Relaxed structures: amorphous As60S40

A learned potential made each cell by melting and quenching, and set its density. DFT then relaxed only the atoms.

A cell of the glass (48 As and 32 S atoms), relaxed in r2SCAN-D3:
80
Lattice="13.0071 0 0 0 13.0071 0 0 0 13.0071" pbc="T T T"
As 7.315 0.715 0.207
S 3.362 2.433 0.422
As 0.555 12.519 0.428
As 10.729 1.924 0.846
As 12.56 10.258 0.785
S 7.226 11.574 0.924
As 9.318 8.536 1.027
As 6.812 8.194 1.165
As 7.488 5.775 1.358
S 3.007 8.553 1.532
S 9.685 6.352 1.695
As 2.018 6.546 1.852
As 8.498 2.141 1.978
As 2.354 1.886 2.387
As 3.983 5.078 2.359
As 11.216 0.198 2.617
S 4.264 11.652 2.882
S 9.325 9.618 3.009
As 6.552 11.594 3.076
S 9.155 0.626 3.516
As 7.115 9.132 3.454
S 2.573 3.809 3.615
S 5.81 1.735 3.681
As 6.88 5.124 3.705
S 5.001 6.405 3.899
S 0.791 10.085 3.886
As 3.884 0.622 3.993
S 12.564 1.395 4.108
As 12.84 8.004 4.191
As 8.746 6.516 4.627
S 10.103 4.667 4.662
As 2.758 9.22 4.673
S 1.567 7.364 5.483
As 6.574 2.166 5.817
S 11.246 8.397 5.776
As 10.976 11.856 5.785
As 11.236 1.394 5.964
As 1.491 12.074 6.081
S 4.758 3.319 6.484
S 3.064 10.538 6.522
S 9.061 11.254 6.747
S 6.1 0.175 6.847
S 8.164 6.096 6.827
As 9.683 4.452 6.869
As 2.132 0.964 7.561
As 12.627 11.526 7.618
S 0.743 4.17 7.734
As 12.305 8.232 7.772
As 11.906 5.663 7.9
As 12.652 1.001 8.021
As 4.948 6.405 7.983
S 6.066 8.316 8.411
S 8.8 1.268 8.628
As 4.871 2.846 8.686
S 10.268 8.491 8.755
As 6.52 0.781 8.958
As 9.353 11.576 8.996
As 2.969 7.268 9.309
As 2.089 4.209 9.444
As 4.311 9.428 9.368
S 2.876 0.188 9.535
As 8.111 4.884 9.768
S 7.458 11.151 9.79
As 5.646 4.867 9.855
S 11.546 5.481 10.098
As 1.754 11.342 10.215
As 9.818 2.06 10.56
As 10.496 7.41 10.74
S 0.903 2.912 10.898
S 8.292 6.826 10.913
As 12.628 12.348 11.112
S 8.182 3.328 11.44
As 4.026 6.814 11.513
S 4.527 9.098 11.602
S 11.841 10.271 11.605
As 9.616 0.282 12.295
As 1.737 6.057 12.44
As 2.69 11.436 12.546
As 1.64 9.216 12.846
As 1.412 3.591 12.948

A cell of the glass (48 As and 32 S atoms), relaxed in r2SCAN-D3:
80
Lattice="13.0071 0 0 0 13.0071 0 0 0 13.0071" pbc="T T T"
As 12.627 7.752 0.206
As 3.764 8.366 0.241
S 6.188 1.73 0.303
As 7.271 8.312 0.279
S 2.786 6.304 0.421
S 10.383 7.804 0.425
S 7.78 10.467 0.431
As 8.89 4.261 0.575
As 6.642 5.289 0.727
S 12.651 1.446 1.228
As 5.174 3.407 1.349
As 6.042 11.467 1.504
As 11.901 12.39 1.76
As 5.489 7.996 2.03
S 0.21 7.581 2.466
S 0.923 11.768 2.64
As 7.517 0.024 2.85
As 11.768 9.233 2.926
S 5.685 9.918 3.124
S 2.256 2.682 3.454
S 5.961 3.121 3.493
As 10.719 6.08 3.571
S 9.024 11.559 3.695
As 10.696 0.063 3.854
As 2.67 4.892 3.942
As 9.373 3.117 4.073
S 4.087 12.621 4.109
As 12.001 3.134 4.384
S 10.411 8.15 4.398
As 0.446 10.416 4.364
As 5.127 4.955 4.488
S 8.863 5.257 4.642
As 6.113 0.28 4.942
As 2.668 1.164 5.019
S 12.264 5.257 5.047
As 11.884 11.881 5.61
S 8.857 2.035 6.012
As 6.754 11.13 6.003
S 2.379 5.217 6.158
As 0.502 0.468 6.498
S 12.464 2.401 6.52
As 3.95 8.999 6.468
S 3.757 1.976 6.776
As 4.326 4.204 6.757
As 7.643 3.569 7.153
As 4.694 11.256 7.296
As 8.455 8.143 7.52
S 1.977 8.844 7.608
As 8.505 11.832 7.56
S 10.709 8.49 7.652
S 4.916 7.595 7.997
As 9.572 4.805 8.27
S 6.598 2.113 8.486
S 8.156 6.468 9.033
As 8.03 10.024 9.15
S 2.35 12.351 9.326
As 7.945 0.475 9.355
As 3.139 8.014 9.409
As 5.616 10.517 9.466
S 11.712 11.011 9.498
As 2.433 5.591 9.607
As 10.971 8.899 9.864
As 12.977 5.842 10.088
S 0.118 8.109 10.107
S 10.013 3.759 10.16
S 6.185 12.486 10.411
As 12.357 0.958 10.524
As 3.085 0.911 10.786
S 1.21 2.178 10.952
As 1.837 10.994 11.07
As 5.772 5.524 11.407
As 5.463 7.963 11.513
As 12.486 11.679 11.529
As 3.419 4.911 11.79
As 8.053 2.503 12.02
As 10.034 5.871 11.953
As 11.352 2.089 12.505
As 12.449 5.371 12.504
S 2.894 12.411 12.501
S 9.496 0.827 12.692

A cell of the glass (48 As and 32 S atoms), relaxed in r2SCAN-D3:
80
Lattice="13.0071 0 0 0 13.0071 0 0 0 13.0071" pbc="T T T"
As 7.311 2.518 0.043
S 3.095 8.83 0.072
S 9.926 11.804 0.065
As 0.31 12.869 0.135
As 3.653 4.029 0.252
As 11.544 6.926 0.451
As 12.863 3.76 0.794
S 1.861 2.738 0.875
As 5.115 2.228 1.216
As 1.936 7.242 1.167
As 2.368 10.643 1.189
S 12.998 8.37 1.439
As 8.408 6.896 1.456
As 7.57 9.86 1.459
As 4.492 11.827 1.54
As 11.456 12.188 1.675
S 6.444 7.928 1.842
As 8.249 1.376 2.026
S 9.477 8.778 2.099
As 10.738 1.484 2.36
S 3.105 0.122 2.791
S 12.797 4.904 2.789
S 6.507 4.632 2.945
S 2.849 7.524 3.218
As 8.332 3.364 3.541
As 2.246 9.642 3.607
As 1.582 3.923 3.772
S 0.747 1.801 4.08
As 5.031 3.426 4.224
As 8.896 12.149 4.296
As 6.563 0.079 4.421
S 4.278 10.325 4.358
S 10.27 0.96 4.524
As 3.673 12.441 4.898
S 12.39 8.06 5.237
As 6.974 2.336 5.357
As 1.34 12.041 5.689
S 1.094 4.781 5.806
S 4.728 5.058 5.812
As 10.832 9.627 5.761
As 8.745 8.23 5.907
As 1.066 1.445 6.298
S 3.279 2.021 6.506
As 9.834 6.078 6.497
S 8.803 11.691 6.519
As 4.909 8.771 6.779
As 6.734 12.592 6.868
As 2.984 4.248 6.979
As 12.035 7.008 7.216
As 2.446 8.789 7.275
As 1.852 11.091 7.923
As 5.68 10.733 8.083
S 10.625 3.099 8.248
As 11.237 9.143 8.164
S 5.569 7.389 8.445
As 8.787 8.544 8.389
S 8.943 6.284 8.567
S 3.824 11.79 8.805
As 12.608 3.635 9.206
S 8.69 0.588 9.419
S 2.175 6.072 9.547
S 7.214 3.432 9.578
As 6.516 1.26 9.695
As 2.335 8.29 9.708
As 4.29 5.15 9.856
As 9.333 2.664 10.082
S 0.278 1.743 10.257
As 4.805 8.413 10.301
S 11.593 4.947 10.763
S 3.742 3.335 11.118
As 11.047 11.858 11.07
S 4.979 6.517 11.516
As 11.676 1.173 11.736
S 10.74 8.152 11.771
S 0.058 11.111 11.751
As 8.516 7.555 11.919
As 6.725 0.335 12.038
As 0.244 5.597 12.156
S 7.636 9.57 12.168
As 4.331 0.461 12.675

A cell of the glass (48 As and 32 S atoms), relaxed in r2SCAN-D3:
80
Lattice="13.0071 0 0 0 13.0071 0 0 0 13.0071" pbc="T T T"
As 5.767 0.488 0.032
S 9.491 0.582 0.095
As 7.739 2.08 0.222
As 12.468 11.663 0.418
S 6.495 9.92 0.987
As 10.982 2.069 1.088
As 1.822 11.92 1.243
As 7.327 6.598 1.479
S 9.163 5.327 1.551
As 8.433 8.833 1.602
As 4.429 3.704 1.727
S 11.669 10.132 1.813
S 5.268 0.059 2.15
As 0.238 8.591 2.334
As 12.208 4.685 2.436
S 7.653 2.374 2.475
S 1.339 5.459 2.525
As 2.124 3.307 2.671
As 10.664 6.649 2.696
S 11.974 0.937 2.783
As 2.177 10.102 2.83
As 5.571 2.031 3.191
S 6.658 6.607 3.676
As 10.595 1.808 4.42
S 12.27 8.566 4.444
As 7.919 4.992 4.679
As 11.788 4.021 4.778
As 1.05 10.956 4.833
S 2.466 3.142 4.885
As 10.217 5.934 5.027
As 7.028 9.669 5.118
As 2.678 12.825 5.105
S 4.528 11.486 5.173
As 4.349 4.295 5.452
S 7.861 11.734 5.63
S 8.972 8.564 5.652
As 0.668 7.386 5.812
As 2.472 9.226 5.927
As 6.003 12.944 6.06
S 11.636 0.734 6.16
S 8.421 2.125 6.707
S 7.236 5.513 6.738
S 3.532 6.019 6.711
S 2.214 0.317 7.281
S 4.767 3.093 7.33
As 5.988 8.824 7.26
As 12.156 2.46 7.538
As 8.112 7.522 7.466
As 9.861 3.621 7.632
S 12.571 7.98 7.704
As 0.938 11.593 8
S 2.462 9.918 8.073
As 5.373 12.226 8.382
As 8.601 0.666 8.467
As 3.717 4.698 8.561
As 7.063 10.465 8.722
As 0.497 6.534 9.181
S 6.584 0.8 9.456
S 5.384 5.99 9.461
As 11.62 1.368 9.737
As 9.451 2.531 9.835
S 10.23 5.575 10.089
As 2.444 7.695 10.314
As 1.085 12.411 10.366
As 11.632 7.295 10.628
S 6.113 9.512 10.583
S 3.228 11.887 10.883
As 12.96 3.04 10.986
S 4.988 3.316 11.126
As 12.768 10.502 11.267
As 4.922 5.539 11.612
S 2.655 5.892 11.709
As 11.034 4.421 11.85
As 7.551 10.455 12.053
As 1.393 8.975 12.172
S 12.248 6.234 12.535
S 9.134 8.824 12.455
As 3.186 10.594 12.689
As 3.953 2.194 12.813
S 0.013 1.949 12.966

A cell of the glass (48 As and 32 S atoms), relaxed in r2SCAN-D3:
80
Lattice="13.0071 0 0 0 13.0071 0 0 0 13.0071" pbc="T T T"
S 9.761 6.172 0.211
As 5.366 0.929 1.156
As 7.207 2.569 1.151
As 11.451 7.203 1.36
As 2.55 7.586 1.415
As 3.487 3.962 1.475
S 9.037 9.748 1.478
As 5.933 4.716 1.746
As 5.368 9.27 1.794
As 10.54 0.278 2.126
As 12.819 5.238 2.059
S 2.697 11.897 2.111
As 7.566 8.083 2.153
S 11.979 11.578 2.361
S 4.371 7.514 2.802
S 1.403 6.511 3.038
As 1.728 10.245 3.318
S 11.673 1.689 3.427
As 8.002 2.103 3.435
As 10.243 3.507 3.411
S 9.291 6.123 3.439
As 1.928 0.504 3.504
As 8.606 12.73 3.67
S 7.374 8.842 4.245
As 0.146 11.928 4.275
As 5.387 12.873 4.554
As 6.009 2.266 4.99
As 9.142 7.586 5.071
As 3.283 10.418 5.248
As 12.461 5.565 5.36
As 3.131 12.883 5.617
S 9.563 0.074 5.679
S 0.925 3.886 5.72
As 10.521 4.061 5.825
S 6.259 11.82 6.348
As 12.332 2.49 6.52
As 2.142 7.457 6.628
As 7.757 6.356 6.775
S 1.751 9.682 6.77
S 6.934 2.124 6.991
As 7.88 0.062 7.224
S 6.158 7.951 7.179
As 12.841 6.979 7.44
S 9.876 9.194 7.757
S 4.156 4.985 8.338
As 11.778 3.556 8.697
As 9.15 7.246 8.688
As 10.173 1.707 8.935
S 2.233 2.01 8.899
As 2.865 6.783 8.956
S 0.814 5.768 9.11
As 6.838 8.029 9.346
As 9.435 10.626 9.392
As 2.056 11.511 9.409
S 7.189 10.27 9.514
As 12.14 0.363 9.554
S 0.356 10.072 9.898
As 3.249 3.724 9.968
S 3.898 10.172 9.962
As 0.386 2.395 10.212
S 5.454 0.661 10.323
S 8.704 4.526 10.47
As 9.146 2.404 11.116
As 5.368 2.837 11.066
S 10.067 9.427 11.236
As 10.71 5.21 11.409
S 1.79 12.531 11.422
S 11.456 12.609 11.562
As 0.075 11.065 11.936
As 3.97 10.479 12.143
S 11.01 3.068 12.229
As 5.873 12.506 12.204
As 8.192 9.901 12.418
S 8.101 12.249 12.379
S 5.065 8.605 12.601
As 0.579 5.359 12.674
S 12.995 7.565 12.669
As 3.728 2.178 12.845
As 3.063 5.718 12.81
S 6.207 5.678 12.863

A cell of the glass (48 As and 32 S atoms), relaxed in r2SCAN-D3:
80
Lattice="13.0071 0 0 0 13.0071 0 0 0 13.0071" pbc="T T T"
S 8.937 0.116 0.011
S 6.151 5.678 0.489
S 12.714 8.835 0.726
As 1.177 0.057 0.804
As 4.066 5.852 1.31
S 6.129 8.928 1.277
S 12.024 0.082 1.611
As 5.838 1.689 1.721
As 4.006 8.366 1.749
As 7.329 7.087 1.834
S 11.29 5.602 1.856
As 0.559 5.597 1.958
As 6.369 12.316 2.185
As 11.108 3.38 2.414
As 0.576 9.199 2.812
S 3.939 1.895 3.014
As 0.552 3.309 3.001
As 4.298 11.529 3.291
As 5.105 4.901 3.358
S 7.348 2.222 3.48
S 11.694 10.211 3.488
S 6.5 6.617 3.88
S 8.456 9.436 3.856
As 0.417 6.965 4.021
As 6.858 0.292 4.437
As 4.356 0.539 4.738
As 10.521 0.925 4.752
S 5.168 10.055 4.766
As 10.566 3.392 4.869
As 2.708 7.215 4.992
As 10.433 9.03 5.016
As 3.394 4.862 5.217
As 12.817 0.108 5.272
As 12.92 3.989 5.294
As 7.369 10.345 5.613
As 0.949 2.052 6.326
S 10.202 10.592 6.517
As 2.154 10.92 6.72
S 9.447 0.636 6.757
S 0.463 9.349 6.797
S 4.809 5.173 6.972
S 7.105 8.468 6.985
As 6.608 2.006 7.058
As 1.625 7.512 7.261
As 12.252 12.678 7.691
As 8.953 2.595 7.819
S 12.954 6.197 7.861
As 4.611 3.13 8.048
S 3.741 9.862 7.987
As 6.443 12.752 8.049
S 12.508 1.952 8.07
S 1.42 12.238 8.362
S 7.533 9.561 8.716
As 10.269 8.269 9.013
As 2.937 8.215 9.269
As 8.617 12.532 9.37
As 0.997 3.676 9.509
S 4.802 12.884 9.596
S 9.011 1.696 9.885
As 12.317 7.095 9.889
S 5.486 3.719 10.03
S 8.958 6.728 10.077
As 0.786 9.059 10.309
As 7.203 8.107 10.412
S 2.334 5.38 10.461
S 12.066 3.908 10.689
As 2.233 1.972 10.803
S 10.502 9.692 10.793
As 11.973 0.022 11.036
As 5.764 0.871 11.338
As 3.69 3.901 11.457
As 7.653 11.922 11.62
S 0.874 12.108 11.808
As 8.598 9.55 11.976
As 11.857 2.276 12.19
As 1.391 7.901 12.484
S 4.191 0.586 12.738
S 3.226 9.206 12.778
As 1.142 2.408 12.974
As 10.895 11.943 12.988
